Relaxed structures: Ba2SbBr

In Ba2SbBr, a fraction x of the Sb atoms was replaced by Bi. Every composition used one cell of 12 atoms with 3 of these sites, and the atoms and the lattice relaxed.

Ba2SbBr (R-3m), relaxed in r2SCAN+SOC:
{"group": "R-3m", "cell": {"a": 5.024, "c": 23.48}, "sites": [["Ba", "6c", 0, 0, 0.2559], ["Br", "3b", 0, 0, 0.5], ["Sb", "3a", 0, 0, 0]]}

Ba6BiSb2Br3 (C2/m), relaxed in PBEsol:
{"group": "C2/m", "cell": {"a": 8.59, "b": 14.88, "c": 8.168, "beta": 110.51}, "sites": [["Ba", "4i", 0.2427, 0.5, 0.2382], ["Ba", "8j", 0.2473, 0.1683, 0.2372], ["Bi", "2a", 0, 0, 0], ["Br", "2d", 0, 0.5, 0.5], ["Br", "4h", 0, 0.1668, 0.5], ["Sb", "4g", 0, 0.3335, 0]]}

Ba6BiSb2Br3 (C2/m), relaxed in r2SCAN+SOC:
{"group": "C2/m", "cell": {"a": 8.73, "b": 15.121, "c": 8.347, "beta": 110.4}, "sites": [["Ba", "4i", 0.2418, 0.5, 0.2341], ["Ba", "8j", 0.2459, 0.1681, 0.2333], ["Bi", "2a", 0, 0, 0], ["Br", "2d", 0, 0.5, 0.5], ["Br", "4h", 0, 0.1673, 0.5], ["Sb", "4g", 0, 0.3335, 0]]}

Ba6Bi2SbBr3 (C2/m), relaxed in PBEsol:
{"group": "C2/m", "cell": {"a": 8.624, "b": 14.938, "c": 8.165, "beta": 110.61}, "sites": [["Ba", "4i", 0.2494, 0.5, 0.2386], ["Ba", "8j", 0.2448, 0.165, 0.2395], ["Bi", "4g", 0, 0.3332, 0], ["Br", "2d", 0, 0.5, 0.5], ["Br", "4h", 0, 0.1663, 0.5], ["Sb", "2a", 0, 0, 0]]}

Ba2BiBr (C2/m), relaxed in r2SCAN:
{"group": "C2/m", "cell": {"a": 8.802, "b": 5.081, "c": 8.347, "beta": 110.59}, "sites": [["Ba", "4i", 0.2455, 0.5, 0.2363], ["Bi", "2a", 0, 0, 0], ["Br", "2d", 0, 0.5, 0.5]]}

Ba2BiBr (C2/m), relaxed in PBEsol:
{"group": "C2/m", "cell": {"a": 8.66, "b": 5.0, "c": 8.153, "beta": 110.72}, "sites": [["Ba", "4i", 0.247, 0.5, 0.241], ["Bi", "2a", 0, 0, 0], ["Br", "2d", 0, 0.5, 0.5]]}
